Relaxed structures: P4/nmm CaHI(001) on P4mm BaTiO3(100)

1 cell of CaHI(001) on 1 of BaTiO3(100), with [010] along [010]; the film is strained by +0.7% and −0.9% in the plane and +0.2% along its normal. The learned potential PET-MAD placed the film on the substrate, for up to three pairs of terminations. DFT then relaxed up to 6 Å on each side of the interface, with the rest of the substrate held and the rest of the film rigid, and the same atoms of each slab alone.

The interface (5 Ba, 6 Ca, 6 H, 6 I, 15 O and 5 Ti atoms), relaxed in r2SCAN+rVV10:
43
Lattice="3.9762 0 0 0 4.0379 0 0 0 57.6" pbc="T T F"
O 0.096 1.929 6.595
O 2.035 3.887 6.617
Ti 1.912 2.096 6.727
Ba 3.957 0.009 8.528
O 2.011 1.966 8.607
O 0.048 1.962 10.595
Ti 1.919 2.101 10.612
O 2.007 3.935 10.597
Ba 0 0.013 12.581
O 1.988 1.974 12.581
O 0 1.974 14.569
Ti 1.988 2.087 14.569
O 1.988 3.953 14.569
Ba 0 0.013 16.557
O 1.988 1.974 16.557
O 0 1.974 18.545
Ti 1.988 2.087 18.545
O 1.988 3.953 18.545
Ba 0.001 0.01 20.508
O 1.986 1.974 20.521
O 3.969 1.986 22.547
Ti 1.997 2.07 22.567
O 1.985 3.974 22.55
Ba 0.001 0.014 24.415
O 1.984 1.973 24.462
I 1.942 3.978 27.86
Ca 3.928 1.96 29.452
H 1.939 1.96 30.662
H 3.927 3.979 30.656
Ca 1.939 3.979 31.875
I 3.926 1.96 33.444
I 1.938 3.979 36.635
Ca 3.926 1.96 38.21
H 1.938 1.96 39.426
H 3.926 3.979 39.426
Ca 1.938 3.979 40.643
I 3.926 1.96 42.218
I 1.938 3.979 45.408
Ca 3.926 1.96 46.983
H 1.936 1.96 48.199
H 3.924 3.981 48.194
Ca 1.936 3.979 49.411
I 3.925 1.962 51.006

The strained slab of P4/nmm CaHI(001) alone (6 Ca, 6 H and 6 I atoms), relaxed in r2SCAN+rVV10:
18
Lattice="3.9762 0 0 0 4.0379 0 0 0 38.4" pbc="T T F"
I 2.113 1.841 7.631
Ca 0.124 3.86 9.225
H 0.121 1.84 10.435
H 2.109 3.859 10.442
Ca 2.111 1.838 11.653
I 0.127 3.855 13.208
I 2.115 1.836 16.398
Ca 0.127 3.855 17.973
H 0.127 1.836 19.19
H 2.115 3.855 19.19
Ca 2.115 1.836 20.407
I 0.127 3.855 21.981
I 2.115 1.836 25.172
Ca 0.127 3.855 26.746
H 0.124 1.838 27.958
H 2.112 3.855 27.963
Ca 2.112 1.837 29.175
I 0.125 3.857 30.769

The interface (5 Ba, 6 Ca, 6 H, 6 I, 15 O and 5 Ti atoms), relaxed in r2SCAN+rVV10:
43
Lattice="3.9762 0 0 0 4.0379 0 0 0 57.6" pbc="T T F"
O 1.981 1.968 6.817
Ba 0.01 0.02 6.862
O 3.968 1.98 8.728
Ti 2.004 2.074 8.71
O 1.986 3.969 8.72
Ba 0.004 0.014 10.767
O 1.986 1.972 10.757
O 0 1.974 12.728
Ti 1.988 2.087 12.728
O 1.988 3.953 12.728
Ba 0 0.013 14.716
O 1.988 1.974 14.716
O 0 1.974 16.704
Ti 1.988 2.087 16.704
O 1.988 3.953 16.704
Ba 0 0.013 18.692
O 1.988 1.974 18.692
O 0.042 1.97 20.678
Ti 1.925 2.1 20.664
O 2.002 3.941 20.676
Ba 3.957 0.01 22.745
O 2.012 1.966 22.669
Ti 1.908 2.103 24.554
O 0.086 1.938 24.664
O 2.026 3.895 24.654
I 2.122 1.825 27.677
Ca 0.132 3.847 29.215
H 0.129 1.83 30.433
H 2.119 3.851 30.434
Ca 2.118 1.831 31.65
I 0.129 3.851 33.223
I 2.117 1.832 36.413
Ca 0.129 3.851 37.988
H 0.129 1.832 39.205
H 2.117 3.851 39.205
Ca 2.117 1.832 40.421
I 0.129 3.851 41.996
I 2.117 1.832 45.187
Ca 0.129 3.851 46.761
H 0.127 1.834 47.972
H 2.115 3.851 47.977
Ca 2.114 1.833 49.19
I 0.128 3.853 50.784
